Relaxed surfaces of Hg5Pd3Y2Te2 (Amm2)

Miller indices refer to the conventional cell with roughly a = 4.3 Å, b = 4.3 Å, c = 56.9 Å. A slab's termination, or an adsorbate's site, needn't be the most stable one. Unless it was free, the lattice is the bulk crystal's, which may come from another functional.

A (001) slab (10 Hg, 6 Pd, 4 Te and 4 Y atoms), relaxed in RPBE with the first 16 atoms held:
24
Lattice="4.2724 0 0 0 4.2722 0 0 0 42.6824" pbc="T T F"
Hg 2.136 0 11.66
Hg 0 2.136 11.662
Y 0 0 14.069
Te 2.136 2.136 14.962
Te 0 0 17.541
Y 2.136 2.136 18.099
Y 0 0 20.64
Te 2.136 2.136 21.196
Te 0 0 23.775
Y 2.136 2.136 24.677
Hg 2.136 0 27.09
Hg 0 2.136 27.09
Pd 2.136 2.136 29.093
Pd 0 0 29.151
Hg 2.136 0 31.077
Hg 0 2.136 31.077
Hg 2.136 0 7.512
Hg 0 2.136 7.517
Pd 2.136 2.136 9.527
Pd 0 0 9.603
Pd 0 0 33.091
Pd 2.136 2.136 33.091
Hg 2.136 0 35.138
Hg 0 2.136 35.139

A (001) slab (10 Hg, 6 Pd, 4 Te and 4 Y atoms), relaxed in RPBE with the first 12 atoms held:
24
Lattice="4.2724 0 0 0 4.2722 0 0 0 42.6824" pbc="T T F"
Hg 2.136 0 6.262
Hg 0 2.136 6.267
Pd 2.136 2.136 8.277
Pd 0 0 8.353
Hg 2.136 0 10.41
Hg 0 2.136 10.412
Y 0 0 12.819
Te 2.136 2.136 13.712
Te 0 0 16.291
Y 2.136 2.136 16.849
Y 0 0 19.39
Te 2.136 2.136 19.946
Te 0 0 22.653
Y 2.136 2.136 23.7
Hg 2.136 0 26.162
Hg 0 2.136 26.161
Pd 2.136 2.136 28.219
Pd 0 0 28.273
Hg 2.136 0 30.251
Hg 0 2.136 30.251
Pd 0 0 32.263
Pd 2.136 2.136 32.262
Hg 2.136 0 34.308
Hg 0 2.136 34.309

A (001) slab (10 Hg, 6 Pd, 4 Te and 4 Y atoms), relaxed in RPBE with the first 12 atoms held:
24
Lattice="4.2724 0 0 0 4.2722 0 0 0 42.6824" pbc="T T F"
Hg 2.136 0 6.294
Hg 0 2.136 6.294
Pd 0 0 8.341
Pd 2.136 2.136 8.341
Hg 2.136 0 10.355
Hg 0 2.136 10.355
Pd 0 0 12.282
Pd 2.136 2.136 12.339
Hg 2.136 0 14.342
Hg 0 2.136 14.343
Y 2.136 2.136 16.755
Te 0 0 17.658
Te 2.136 2.136 20.413
Y 0 0 20.889
Y 2.136 2.136 23.565
Te 0 0 24.03
Te 2.136 2.136 26.789
Y 0 0 27.869
Hg 2.136 0 30.327
Hg 0 2.136 30.326
Pd 0 0 32.389
Pd 2.136 2.136 32.451
Hg 2.136 0 34.462
Hg 0 2.136 34.461

A (001) slab with O added as an adsorbate (20 Hg, 1 O, 12 Pd, 8 Te and 8 Y atoms), relaxed in RPBE with the first 24 atoms held:
49
Lattice="4.2724 4.2722 0 -4.2724 4.2722 0 0 0 42.6824" pbc="T T F"
Hg 0 2.136 6.294
Hg -2.136 4.272 6.294
Hg 2.136 4.272 6.294
Hg 0 6.408 6.294
Pd 0 0 8.341
Pd -2.136 2.136 8.341
Pd 2.136 2.136 8.341
Pd 0 4.272 8.341
Hg 0 2.136 10.355
Hg -2.136 4.272 10.355
Hg 2.136 4.272 10.355
Hg 0 6.408 10.355
Pd 0 0 12.282
Pd -2.136 2.136 12.339
Pd 2.136 2.136 12.339
Pd 0 4.272 12.282
Hg 0 2.136 14.343
Hg -2.136 4.272 14.342
Hg 2.136 4.272 14.342
Hg 0 6.408 14.343
Y -2.136 2.136 16.755
Y 2.136 2.136 16.755
Te 0 0 17.658
Te 0 4.272 17.658
Te -2.131 2.14 20.413
Te -2.131 6.413 20.414
Y -4.266 4.277 20.894
Y 0.005 4.276 20.894
Y -2.128 2.142 23.56
Y -2.127 6.416 23.561
Te -4.263 4.28 24.031
Te 0.008 4.278 24.032
Te -2.126 2.144 26.795
Te -2.121 6.421 26.797
Y -4.255 4.286 27.874
Y 0.011 4.281 27.86
Hg 0.004 2.134 30.339
Hg -2.133 4.272 30.343
Hg 2.137 4.256 30.34
Hg -0.013 6.406 30.335
Pd -2.123 2.145 32.39
Pd -0.003 4.259 32.37
Pd -0.018 8.523 32.397
Pd -2.209 6.329 32.568
Hg 2.121 4.285 34.403
Hg 0.013 6.386 34.396
Hg 0.063 2.091 34.52
Hg -2.176 4.323 34.514
O -1.555 2.711 35.782

A (001) slab with O added as an adsorbate (20 Hg, 1 O, 12 Pd, 8 Te and 8 Y atoms), relaxed in RPBE with the first 24 atoms held:
49
Lattice="4.2724 4.2722 0 -4.2724 4.2722 0 0 0 42.6824" pbc="T T F"
Hg 0 2.136 6.294
Hg -2.136 4.272 6.294
Hg 2.136 4.272 6.294
Hg 0 6.408 6.294
Pd 0 0 8.341
Pd -2.136 2.136 8.341
Pd 2.136 2.136 8.341
Pd 0 4.272 8.341
Hg 0 2.136 10.355
Hg -2.136 4.272 10.355
Hg 2.136 4.272 10.355
Hg 0 6.408 10.355
Pd 0 0 12.282
Pd -2.136 2.136 12.339
Pd 2.136 2.136 12.339
Pd 0 4.272 12.282
Hg 0 2.136 14.343
Hg -2.136 4.272 14.342
Hg 2.136 4.272 14.342
Hg 0 6.408 14.343
Y -2.136 2.136 16.755
Y 2.136 2.136 16.755
Te 0 0 17.658
Te 0 4.272 17.658
Te -2.132 2.131 20.406
Te -2.132 6.403 20.408
Y 0.004 4.268 20.891
Y 0.004 8.539 20.89
Y -2.127 6.405 23.553
Y 2.142 6.4 23.551
Te -4.263 4.268 24.027
Te 0.005 4.264 24.029
Te -2.129 6.393 26.785
Te 2.141 6.39 26.775
Y 0.005 4.252 27.841
Y 0.008 8.528 27.833
Hg 0 2.104 30.287
Hg -2.14 4.243 30.287
Hg 2.132 4.229 30.331
Hg -0.015 6.376 30.329
Pd -2.12 2.123 32.289
Pd 0.015 4.257 32.344
Pd -0.018 8.495 32.335
Pd -2.163 6.345 32.452
Hg 0.062 2.092 34.33
Hg -2.16 4.29 34.336
Hg 1.083 5.271 34.744
Hg -1.033 7.429 34.905
O -1.686 2.54 35.627

A (001) slab with O added as an adsorbate (20 Hg, 1 O, 12 Pd, 8 Te and 8 Y atoms), relaxed in RPBE with the first 24 atoms held:
49
Lattice="4.2724 4.2722 0 -4.2724 4.2722 0 0 0 42.6824" pbc="T T F"
Hg 0 2.136 6.294
Hg -2.136 4.272 6.294
Hg 2.136 4.272 6.294
Hg 0 6.408 6.294
Pd 0 0 8.341
Pd -2.136 2.136 8.341
Pd 2.136 2.136 8.341
Pd 0 4.272 8.341
Hg 0 2.136 10.355
Hg -2.136 4.272 10.355
Hg 2.136 4.272 10.355
Hg 0 6.408 10.355
Pd 0 0 12.282
Pd -2.136 2.136 12.339
Pd 2.136 2.136 12.339
Pd 0 4.272 12.282
Hg 0 2.136 14.343
Hg -2.136 4.272 14.342
Hg 2.136 4.272 14.342
Hg 0 6.408 14.343
Y -2.136 2.136 16.755
Y 2.136 2.136 16.755
Te 0 0 17.658
Te 0 4.272 17.658
Te 2.132 2.136 20.404
Te 2.132 6.408 20.404
Y -0.004 4.272 20.888
Y 4.268 4.272 20.888
Y 2.128 2.137 23.549
Y 2.128 6.407 23.549
Te -0.009 4.272 24.023
Te 4.265 4.272 24.024
Te 2.126 2.138 26.775
Te 2.126 6.407 26.775
Y -0.016 4.272 27.833
Y 4.264 4.272 27.849
Hg 0.002 2.146 30.316
Hg -2.144 4.272 30.329
Hg 2.123 4.272 30.274
Hg 0.002 6.398 30.316
Pd 0.028 4.272 32.33
Pd 4.211 4.272 32.251
Pd -2.124 2.186 32.483
Pd -2.124 6.358 32.483
Hg 1.902 4.272 34.385
Hg 0.003 1.858 34.495
Hg -1.654 4.272 34.485
Hg 0.003 6.687 34.495
O -3.511 4.272 35.632

A (001) slab with O2H added as an adsorbate (1 H, 20 Hg, 2 O, 12 Pd, 8 Te and 8 Y atoms), relaxed in RPBE with the first 24 atoms held:
51
Lattice="4.2724 4.2722 0 -4.2724 4.2722 0 0 0 42.6824" pbc="T T F"
Hg 0 2.136 6.294
Hg -2.136 4.272 6.294
Hg 2.136 4.272 6.294
Hg 0 6.408 6.294
Pd 0 0 8.341
Pd -2.136 2.136 8.341
Pd 2.136 2.136 8.341
Pd 0 4.272 8.341
Hg 0 2.136 10.355
Hg -2.136 4.272 10.355
Hg 2.136 4.272 10.355
Hg 0 6.408 10.355
Pd 0 0 12.282
Pd -2.136 2.136 12.339
Pd 2.136 2.136 12.339
Pd 0 4.272 12.282
Hg 0 2.136 14.343
Hg -2.136 4.272 14.342
Hg 2.136 4.272 14.342
Hg 0 6.408 14.343
Y -2.136 2.136 16.755
Y 2.136 2.136 16.755
Te 0 0 17.658
Te 0 4.272 17.658
Te 2.133 2.139 20.413
Te 2.132 6.411 20.413
Y -0.004 0.003 20.894
Y -0.003 4.275 20.894
Y -2.133 2.136 23.56
Y 2.136 2.14 23.56
Te -4.27 4.273 24.031
Te -0.001 4.276 24.031
Te -2.136 2.139 26.794
Te 2.129 2.147 26.79
Y -0.001 0.005 27.872
Y -0.01 4.286 27.86
Hg 0.014 2.143 30.347
Hg -2.132 4.27 30.33
Hg 2.134 4.264 30.346
Hg 0.007 6.409 30.331
Pd -4.263 4.268 32.399
Pd 0.003 4.275 32.431
Pd -2.146 2.151 32.455
Pd -2.106 6.383 32.473
Hg 0.013 2.123 34.441
Hg -2.085 4.29 34.441
Hg 2.153 4.264 34.441
Hg -0.011 6.365 34.443
O -3.374 3.386 36.269
O -2.598 2.616 37.253
H -2.958 3.001 38.075

A (001) slab (20 Hg, 12 Pd, 8 Te and 8 Y atoms), relaxed in RPBE with the first 24 atoms held:
48
Lattice="4.2724 4.2722 0 -4.2724 4.2722 0 0 0 42.6824" pbc="T T F"
Hg 0 2.136 6.294
Hg -2.136 4.272 6.294
Hg 2.136 4.272 6.294
Hg 0 6.408 6.294
Pd 0 0 8.341
Pd -2.136 2.136 8.341
Pd 2.136 2.136 8.341
Pd 0 4.272 8.341
Hg 0 2.136 10.355
Hg -2.136 4.272 10.355
Hg 2.136 4.272 10.355
Hg 0 6.408 10.355
Pd 0 0 12.282
Pd -2.136 2.136 12.339
Pd 2.136 2.136 12.339
Pd 0 4.272 12.282
Hg 0 2.136 14.343
Hg -2.136 4.272 14.342
Hg 2.136 4.272 14.342
Hg 0 6.408 14.343
Y -2.136 2.136 16.755
Y 2.136 2.136 16.755
Te 0 0 17.658
Te 0 4.272 17.658
Te -2.129 2.133 20.415
Te -2.132 6.409 20.416
Y -4.263 4.269 20.891
Y 0.003 4.273 20.892
Y -2.121 2.132 23.565
Y -2.124 6.409 23.564
Te -4.255 4.269 24.027
Te 0.012 4.272 24.03
Te -2.115 2.131 26.785
Te -2.12 6.409 26.785
Y -4.248 4.265 27.87
Y 0.017 4.272 27.868
Hg 0.021 2.132 30.333
Hg -2.115 4.267 30.337
Hg 2.157 4.268 30.333
Hg 0.022 6.404 30.336
Pd -4.248 4.264 32.399
Pd 0.02 4.268 32.393
Pd -2.11 2.126 32.458
Pd -2.12 6.408 32.453
Hg 0.023 2.131 34.48
Hg -2.114 4.266 34.479
Hg 2.159 4.266 34.48
Hg 0.023 6.404 34.478
